Relaxed point defects in ScSbSi2Se6 (R3)

Each is one defect in a periodic cell, named by the atoms that it adds and removes. Nearby atoms may have rearranged, and its site needn't be the most stable one. Unless it was free, the lattice is the bulk crystal's, which may come from another functional.

Se in place of one Si atom (Sb5Sc5Se31Si9, charge -4), loosely relaxed in r2SCAN+rVV10:
50
Lattice="0 -7.6391 -6.7085 9.9235 -5.7293 0 -3.3078 -9.5488 6.7085" pbc="T T T"
Sb 6.528 -11.482 -6.603
Si -0.066 -7.711 -5.578
Se 2.51 -11.569 -5.23
Se 2.059 -8.361 -5.111
Se 5.363 -9.393 -4.953
Se 9.261 -11.382 -4.855
Se 8.549 -15.056 -4.707
Se 2.953 -5.982 -3.406
Se 7.774 -17.216 -1.782
Se 4.35 -15.207 -1.776
Se 1.175 -13.204 -1.746
Se 4.452 -11.547 -1.743
Se 7.611 -9.482 -1.679
Se 1.066 -9.356 -1.663
Se 7.819 -13.228 -1.637
Si 3.296 -17.195 -1.243
Se 4.374 -7.576 -1.248
Se 1.176 -5.705 -1.224
Si 0.068 -11.345 -1.137
Si 6.6 -11.39 -1.028
Sc 6.64 -19.162 -0.139
Sc 3.277 -13.315 -0.08
Sb 6.615 -15.249 0.024
Sc 6.636 -7.661 0.123
Si 3.348 -5.764 0.128
Sc 0.01 -7.583 0.163
Sb 0.112 -3.805 0.248
Sb 3.325 -9.483 0.267
Sb -0.066 -15.354 0.876
Si 3.341 -17.209 1.019
Si 0.002 -11.314 1.119
Si 6.622 -11.42 1.24
Se 5.352 -5.773 1.558
Se 5.51 -17.389 1.658
Se 2.637 -15.17 1.745
Se -1.386 -12.969 1.702
Se 2.264 -7.429 1.665
Se 5.4 -13.278 1.787
Se 2.101 -11.738 1.872
Se -0.994 -9.406 1.876
Se -1.135 -5.819 1.933
Se 5.642 -9.483 1.961
Se 1.137 -9.592 4.845
Se -2.2 -11.468 4.874
Se 4.518 -11.384 4.878
Se 4.348 -15.446 4.982
Se -2.3 -7.701 4.977
Se 1.081 -13.666 5.171
Si 6.563 -15.334 5.571
Sc 0.074 -11.542 6.434

Se in place of one Si atom (Sb5Sc5Se31Si9, charge -6), relaxed in r2SCAN+rVV10:
50
Lattice="0 -7.6391 -6.7085 9.9235 -5.7293 0 -3.3078 -9.5488 6.7085" pbc="T T T"
Sb 6.601 -11.506 -6.579
Si 0.03 -7.7 -5.546
Se 5.495 -13.441 -5.098
Se 2.456 -11.501 -5.124
Se 2.223 -8.213 -5.111
Se 9.363 -11.372 -4.859
Se 5.393 -9.471 -4.94
Se 8.692 -15.069 -4.687
Se 2.831 -5.589 -3.293
Se 7.768 -17.168 -1.841
Se 4.267 -15.212 -1.767
Se 1.157 -13.161 -1.77
Se 4.464 -11.659 -1.779
Se 7.656 -9.571 -1.704
Se 1.071 -9.317 -1.719
Se 7.756 -13.344 -1.618
Se 4.529 -7.72 -1.41
Si 3.242 -17.215 -1.245
Si 0.064 -11.29 -1.175
Se 0.926 -5.759 -1.22
Si 6.605 -11.442 -1.062
Sc 6.617 -19.132 -0.189
Sc 3.219 -13.316 -0.066
Sb 6.565 -15.272 0.021
Sc 6.647 -7.672 0.092
Sb 3.36 -9.408 0.156
Sc 0.015 -7.617 0.196
Si 3.361 -5.775 0.151
Sb 0.109 -3.865 0.297
Si 3.321 -17.259 1.019
Sb -0.104 -15.282 1.003
Si -0.029 -11.262 1.081
Si 6.604 -11.413 1.211
Se -1.501 -12.828 1.612
Se 5.463 -17.448 1.678
Se 2.208 -7.579 1.716
Se 2.628 -15.238 1.786
Se 5.361 -13.263 1.771
Se 2.042 -11.747 1.853
Se 5.654 -9.461 1.928
Se -1.092 -9.406 1.88
Se -1.183 -5.829 1.975
Se 4.522 -11.343 4.827
Se -2.174 -11.508 4.927
Se 1.084 -9.586 4.884
Se -2.327 -7.695 4.94
Se 4.421 -15.489 4.986
Se 1.283 -13.547 5.162
Si 6.62 -15.349 5.603
Sc 0.108 -11.62 6.467

Se in place of one Si atom (Sb5Sc5Se31Si9, charge +3, atomic moments summing to 0.7 μB), loosely relaxed in r2SCAN+rVV10:
50
Lattice="0 -7.6391 -6.7085 9.9235 -5.7293 0 -3.3078 -9.5488 6.7085" pbc="T T T"
Sc 3.272 -9.47 -6.656
Si 0.024 -7.632 -5.564
Se 5.472 -13.351 -5.051
Se 2.276 -11.419 -5.037
Se 8.876 -11.375 -5.042
Se 5.525 -9.513 -4.944
Se 2.204 -7.681 -4.889
Se 8.769 -15.202 -4.846
Se 8.053 -12.993 -1.906
Se 7.735 -17.302 -1.799
Se 4.355 -15.294 -1.779
Se 1.206 -13.339 -1.786
Se 4.452 -11.647 -1.827
Se 7.495 -9.328 -1.751
Se 4.649 -7.56 -1.762
Se 0.23 -6.118 -1.839
Se 0.999 -9.53 -1.696
Se 3.269 -5.665 -1.391
Si 3.319 -17.236 -1.188
Si 0.011 -11.502 -1.13
Si 6.595 -11.321 -1.112
Sb 3.388 -20.921 -0.068
Sc 6.705 -19.109 -0.08
Sb 0.034 -15.269 -0.032
Sc 3.345 -13.418 -0.026
Sb 3.32 -9.656 -0.025
Sb 6.605 -15.36 0.054
Sc 6.634 -7.616 0.137
Sb -0.158 -3.823 0.053
Sc -0.047 -7.793 0.223
Si 3.308 -5.67 0.981
Si 3.313 -17.165 1.085
Si 0.028 -11.514 1.137
Si 6.606 -11.471 1.162
Se 5.578 -17.213 1.687
Se 2.254 -11.575 1.72
Se 2.219 -7.542 1.657
Se 2.326 -15.232 1.775
Se -1.118 -13.422 1.752
Se 5.423 -13.332 1.786
Se 5.594 -9.522 1.829
Se -1.131 -5.846 1.83
Se -1.048 -9.654 1.921
Se 1.141 -9.806 4.847
Se 1.096 -13.069 4.919
Se 4.544 -11.437 4.907
Se -2.25 -7.614 4.917
Se 4.416 -15.337 4.983
Se -2.156 -11.438 4.996
Si 6.637 -15.267 5.578

Se in place of one Si atom (Sb5Sc5Se31Si9, charge -1, atomic moments summing to 0.7 μB), relaxed in r2SCAN+rVV10:
50
Lattice="0 -7.6391 -6.7085 9.9235 -5.7293 0 -3.3078 -9.5488 6.7085" pbc="T T T"
Si 0.01 -7.676 -5.526
Se 2.346 -11.406 -5.101
Se 8.7 -15.214 -4.899
Se 5.454 -9.537 -4.884
Se 2.217 -7.779 -4.901
Se 9.016 -11.433 -4.843
Se 7.65 -9.623 -1.767
Se 7.728 -17.317 -1.662
Se 4.339 -15.204 -1.655
Se 7.687 -13.424 -1.711
Se 1.198 -13.297 -1.675
Se 4.392 -11.681 -1.74
Se 0.976 -9.534 -1.731
Se 4.618 -7.903 -1.746
Se 0.642 -5.965 -1.72
Se 3.08 -5.358 -1.644
Si 3.325 -17.151 -1.051
Si 6.579 -11.528 -1.087
Si 0.005 -11.463 -1.019
Sb 3.408 -9.527 -0.096
Sc 6.604 -7.701 -0.103
Sb 3.391 -20.961 0.015
Sc 0.068 -19.027 -0.031
Sc -0.076 -7.726 0.044
Sb -0.074 -3.883 0.001
Sc 6.644 -19.119 0.104
Sb 0.006 -15.262 0.111
Sb 6.595 -15.303 0.12
Sc 3.294 -13.376 0.13
Si 3.271 -5.623 0.681
Si 3.302 -17.214 1.215
Si 0.027 -11.461 1.248
Si 6.604 -11.451 1.178
Se 2.186 -7.437 1.523
Se 5.405 -5.818 1.465
Se 2.204 -11.597 1.846
Se 5.624 -9.474 1.782
Se -1.127 -5.846 1.808
Se 5.493 -17.345 1.852
Se 2.31 -15.263 1.901
Se -1.197 -13.298 1.89
Se 5.431 -13.291 1.877
Se -0.985 -9.516 1.917
Se 4.451 -15.396 4.917
Se 1.375 -12.956 4.998
Se -2.096 -11.415 4.977
Se 4.579 -11.299 4.992
Se 1.139 -9.498 4.955
Se -2.285 -7.605 5.035
Si 6.629 -15.308 5.625

Se in place of one Si atom (Sb5Sc5Se31Si9, charge -3, atomic moments summing to 0.6 μB), loosely relaxed in r2SCAN+rVV10:
50
Lattice="0 -7.6391 -6.7085 9.9235 -5.7293 0 -3.3078 -9.5488 6.7085" pbc="T T T"
Si -0.137 -7.803 -5.444
Se 2.438 -11.569 -5.223
Se 5.378 -9.408 -4.912
Se 8.487 -15.223 -4.77
Se 9.032 -11.473 -4.822
Se 1.956 -8.581 -4.753
Se 2.558 -6.371 -4.136
Se 1.29 -13.08 -1.792
Se 4.469 -11.576 -1.79
Se 7.621 -9.508 -1.756
Se 4.35 -15.16 -1.719
Se 7.755 -17.294 -1.641
Se 7.814 -13.279 -1.634
Se 0.955 -9.368 -1.612
Se 4.377 -7.513 -1.426
Se 1.188 -5.762 -1.357
Si 3.358 -17.144 -1.129
Si 6.614 -11.41 -1.084
Si 0.041 -11.359 -1.029
Sc 3.362 -13.245 -0.001
Sc 6.586 -7.664 0.023
Si 3.344 -5.736 0.037
Sb 6.536 -3.909 0.038
Sc 6.602 -19.139 0.078
Sb 6.643 -15.218 0.068
Sb 3.307 -9.413 0.114
Sb 0.095 -3.859 0.119
Sb 0.131 -15.105 0.25
Sc 0.032 -7.559 0.18
Si 3.335 -17.18 1.133
Si 6.634 -11.38 1.186
Si 0.066 -11.315 1.236
Se 5.381 -5.788 1.51
Se 2.271 -7.449 1.618
Se 5.508 -17.335 1.811
Se 2.537 -15.124 1.788
Se 5.464 -13.239 1.831
Se -1.186 -13.114 1.844
Se 2.201 -11.611 1.919
Se 5.597 -9.461 1.864
Se -1.01 -9.42 1.911
Se -1.119 -5.771 1.908
Se -2.11 -11.395 4.943
Se 4.438 -15.402 4.973
Se 4.584 -11.309 4.955
Se 1.154 -9.558 4.971
Se -2.275 -7.645 5.136
Se 1.035 -13.55 5.159
Si 6.621 -15.334 5.701
Sc 0.089 -11.546 6.565

Se in place of one Si atom (Sb5Sc5Se31Si9, charge -5, atomic moments summing to 0.6 μB), loosely relaxed in r2SCAN+rVV10:
50
Lattice="0 -7.6391 -6.7085 9.9235 -5.7293 0 -3.3078 -9.5488 6.7085" pbc="T T T"
Sb 6.543 -11.473 -6.599
Si -0.032 -7.701 -5.574
Se 2.505 -11.549 -5.175
Se 5.408 -13.43 -5.139
Se 2.131 -8.287 -5.136
Se 5.367 -9.418 -4.951
Se 9.305 -11.377 -4.849
Se 8.616 -15.061 -4.702
Se 2.888 -5.794 -3.357
Se 7.768 -17.196 -1.792
Se 4.314 -15.203 -1.779
Se 1.173 -13.183 -1.754
Se 4.462 -11.592 -1.756
Se 7.644 -9.53 -1.681
Se 1.076 -9.343 -1.685
Se 7.803 -13.276 -1.626
Se 4.444 -7.633 -1.325
Si 3.268 -17.191 -1.246
Si 0.069 -11.322 -1.152
Se 1.081 -5.727 -1.209
Si 6.606 -11.417 -1.036
Sc 6.629 -19.152 -0.154
Sc 3.258 -13.317 -0.068
Sb 6.602 -15.249 0.029
Sc 6.637 -7.665 0.103
Si 3.354 -5.771 0.149
Sb 3.352 -9.438 0.217
Sc 0.028 -7.595 0.176
Sb 0.11 -3.84 0.279
Sb -0.104 -15.353 0.924
Si 3.33 -17.222 1.017
Si -0.016 -11.296 1.103
Si 6.622 -11.421 1.235
Se 5.487 -17.417 1.664
Se -1.442 -12.91 1.669
Se 2.245 -7.489 1.689
Se 2.628 -15.196 1.759
Se 5.386 -13.272 1.79
Se 2.074 -11.734 1.862
Se 5.655 -9.474 1.946
Se -1.04 -9.405 1.87
Se -1.147 -5.825 1.958
Se -2.193 -11.486 4.895
Se 4.513 -11.359 4.862
Se 1.106 -9.6 4.86
Se 4.37 -15.46 4.978
Se -2.312 -7.702 4.964
Se 1.154 -13.639 5.155
Si 6.577 -15.344 5.577
Sc 0.09 -11.595 6.436

Sb in place of one Sc atom (Sb11Sc9Se60Si20, charge +1, atomic moments summing to 0.7 μB), relaxed in r2SCAN+rVV10:
100
Lattice="-6.6156 11.4586 0 3.3078 -1.9098 13.4171 9.9235 9.5488 -6.7085" pbc="T T T"
Si 9.926 9.555 -5.566
Si 6.618 15.278 -5.552
Se 8.926 11.515 -4.93
Se 5.428 13.432 -4.909
Se 5.615 17.234 -4.92
Se 2.118 19.168 -4.928
Se 1.114 5.625 -1.751
Se 7.736 9.609 -1.849
Se -2.202 11.342 -1.751
Se 0.988 13.418 -1.759
Se -2.117 15.333 -1.753
Se 1.102 17.082 -1.754
Se 4.346 19.095 -1.846
Se 4.323 7.677 -1.738
Se 1.197 9.611 -1.742
Se 4.418 11.346 -1.745
Se 7.608 13.431 -1.746
Se 4.483 15.348 -1.734
Si 3.306 5.714 -1.112
Si -0.004 11.457 -1.118
Si 6.616 11.462 -1.126
Si 3.297 17.203 -1.119
Sc 0.015 3.827 0.022
Sb -0.011 7.646 0.025
Sb 6.572 7.619 0.021
Sc -3.31 9.543 0.018
Sc 3.306 9.549 0.028
Sb 9.923 9.554 0.018
Sb -3.309 13.363 0.012
Sb 3.286 13.359 0.014
Sc 0.002 15.277 0.002
Sc 6.597 15.27 0.018
Si 3.298 5.743 1.15
Si -0.006 11.46 1.145
Si 6.618 11.455 1.154
Si 3.307 17.197 1.161
Se 2.126 3.89 1.793
Se -1.106 5.622 1.786
Se 5.508 5.641 1.772
Se 2.298 7.694 1.794
Se -1.202 9.618 1.788
Se 5.418 9.612 1.788
Se 2.189 11.345 1.784
Se -4.417 11.351 1.775
Se -1.008 13.425 1.776
Se 5.599 13.409 1.775
Se 2.114 15.343 1.772
Se 5.509 17.067 1.784
Se 8.876 7.631 1.893
Se 8.781 11.422 1.885
Se 1.134 1.872 4.86
Se 4.303 3.869 4.978
Se 1.173 5.787 4.972
Se 7.818 5.8 4.956
Se -2.211 7.545 4.969
Se 4.416 7.521 4.97
Se 11.036 7.531 4.962
Se 1 9.595 4.959
Se 7.608 9.596 4.97
Se -2.113 11.52 4.967
Se 4.506 11.522 4.972
Se 1.112 13.258 4.963
Se 7.728 13.255 4.964
Se 4.308 15.327 4.96
Si 3.299 1.907 5.587
Si 6.615 7.635 5.6
Si -0.005 7.651 5.6
Si 3.311 13.37 5.597
Sb 6.631 3.831 6.727
Sb -0.002 3.869 6.735
Sc 3.318 5.736 6.745
Sc 9.937 5.735 6.727
Sb -3.276 9.533 6.731
Sb 3.316 9.559 6.734
Sb 9.925 9.558 6.732
Sc 0.009 11.467 6.722
Sc 6.629 11.465 6.738
Sb 6.612 15.28 6.727
Si 3.298 1.917 7.867
Si 0.007 7.633 7.861
Si 6.617 7.644 7.864
Si 3.309 13.375 7.859
Se 5.503 1.816 8.474
Se 2.3 3.879 8.499
Se 8.925 3.874 8.495
Se -1.191 5.778 8.494
Se 5.427 5.796 8.503
Se 2.194 7.535 8.505
Se 8.814 7.534 8.493
Se -1.025 9.586 8.492
Se 5.615 9.602 8.499
Se 2.11 11.526 8.493
Se 5.505 13.263 8.493
Se 2.191 0.059 8.601
Se 4.306 0.05 11.664
Se 1.198 1.979 11.688
Se 0.997 5.776 11.673
Se -2.117 7.7 11.67
Si -0.003 3.822 12.313
Si -3.307 9.549 12.298
